Relaxed structures from a DFT study of a single Co adatom on Co(0001) under 3% of biaxial compression

They can include metastable forms and reference structures, such as a clean host or a free molecule. Learned potentials proposed many of the starting structures, and made any amorphous part.

A clean slab (Co64, net moment 114.4 μB), relaxed in r2SCAN+rVV10 with the first 32 atoms held:
64
Lattice="9.5599 0 0 4.78 8.2791 0 0 0 21.5" pbc="T T F"
Co 0 0 2
Co 2.39 0 2
Co 4.78 0 2
Co 7.17 0 2
Co 1.195 2.07 2
Co 3.585 2.07 2
Co 5.975 2.07 2
Co 8.365 2.07 2
Co 2.39 4.14 2
Co 4.78 4.14 2
Co 7.17 4.14 2
Co 9.56 4.14 2
Co 3.585 6.209 2
Co 5.975 6.209 2
Co 8.365 6.209 2
Co 10.755 6.209 2
Co 2.39 1.38 4.003
Co 4.78 1.38 4.003
Co 7.17 1.38 4.003
Co 9.56 1.38 4.003
Co 3.585 3.45 4.003
Co 5.975 3.45 4.003
Co 8.365 3.45 4.003
Co 10.755 3.45 4.003
Co 4.78 5.519 4.003
Co 7.17 5.519 4.003
Co 9.56 5.519 4.003
Co 11.95 5.519 4.003
Co 5.975 7.589 4.003
Co 8.365 7.589 4.003
Co 10.755 7.589 4.003
Co 13.145 7.589 4.003
Co 0 0 6.101
Co 2.39 0 6.101
Co 4.78 0 6.101
Co 7.17 0 6.101
Co 1.195 2.07 6.101
Co 3.585 2.07 6.101
Co 5.975 2.07 6.101
Co 8.365 2.07 6.101
Co 2.39 4.14 6.101
Co 4.78 4.14 6.101
Co 7.17 4.14 6.101
Co 9.56 4.14 6.101
Co 3.585 6.209 6.101
Co 5.975 6.209 6.101
Co 8.365 6.209 6.101
Co 10.755 6.209 6.101
Co 2.39 1.38 8.064
Co 4.78 1.38 8.064
Co 7.17 1.38 8.064
Co 9.56 1.38 8.064
Co 3.585 3.45 8.064
Co 5.975 3.45 8.064
Co 8.365 3.45 8.064
Co 10.755 3.45 8.064
Co 4.78 5.519 8.064
Co 7.17 5.519 8.064
Co 9.56 5.519 8.064
Co 11.95 5.519 8.064
Co 5.975 7.589 8.064
Co 8.365 7.589 8.064
Co 10.755 7.589 8.064
Co 13.145 7.589 8.064

A clean slab (Co64, net moment 107.6 μB), relaxed in RPBE with the first 32 atoms held:
64
Lattice="9.7605 0 0 4.8803 8.4528 0 0 0 21.9511" pbc="T T F"
Co 0 0 2.042
Co 2.44 0 2.042
Co 4.88 0 2.042
Co 7.32 0 2.042
Co 1.22 2.113 2.042
Co 3.66 2.113 2.042
Co 6.1 2.113 2.042
Co 8.54 2.113 2.042
Co 2.44 4.226 2.042
Co 4.88 4.226 2.042
Co 7.32 4.226 2.042
Co 9.761 4.226 2.042
Co 3.66 6.34 2.042
Co 6.1 6.34 2.042
Co 8.54 6.34 2.042
Co 10.981 6.34 2.042
Co 2.44 1.409 4.087
Co 4.88 1.409 4.087
Co 7.32 1.409 4.087
Co 9.761 1.409 4.087
Co 3.66 3.522 4.087
Co 6.1 3.522 4.087
Co 8.54 3.522 4.087
Co 10.981 3.522 4.087
Co 4.88 5.635 4.087
Co 7.32 5.635 4.087
Co 9.761 5.635 4.087
Co 12.201 5.635 4.087
Co 6.1 7.748 4.087
Co 8.54 7.748 4.087
Co 10.981 7.748 4.087
Co 13.421 7.748 4.087
Co 0 0 6.212
Co 2.44 0 6.212
Co 4.88 0 6.212
Co 7.32 0 6.212
Co 1.22 2.113 6.212
Co 3.66 2.113 6.212
Co 6.1 2.113 6.212
Co 8.54 2.113 6.212
Co 2.44 4.226 6.212
Co 4.88 4.226 6.212
Co 7.32 4.226 6.212
Co 9.761 4.226 6.212
Co 3.66 6.34 6.212
Co 6.1 6.34 6.212
Co 8.54 6.34 6.212
Co 10.981 6.34 6.212
Co 2.44 1.409 8.217
Co 4.88 1.409 8.217
Co 7.32 1.409 8.217
Co 9.761 1.409 8.217
Co 3.66 3.522 8.217
Co 6.1 3.522 8.217
Co 8.54 3.522 8.217
Co 10.981 3.522 8.217
Co 4.88 5.635 8.217
Co 7.32 5.635 8.217
Co 9.761 5.635 8.217
Co 12.201 5.635 8.217
Co 6.1 7.748 8.217
Co 8.54 7.748 8.217
Co 10.981 7.748 8.217
Co 13.421 7.748 8.217
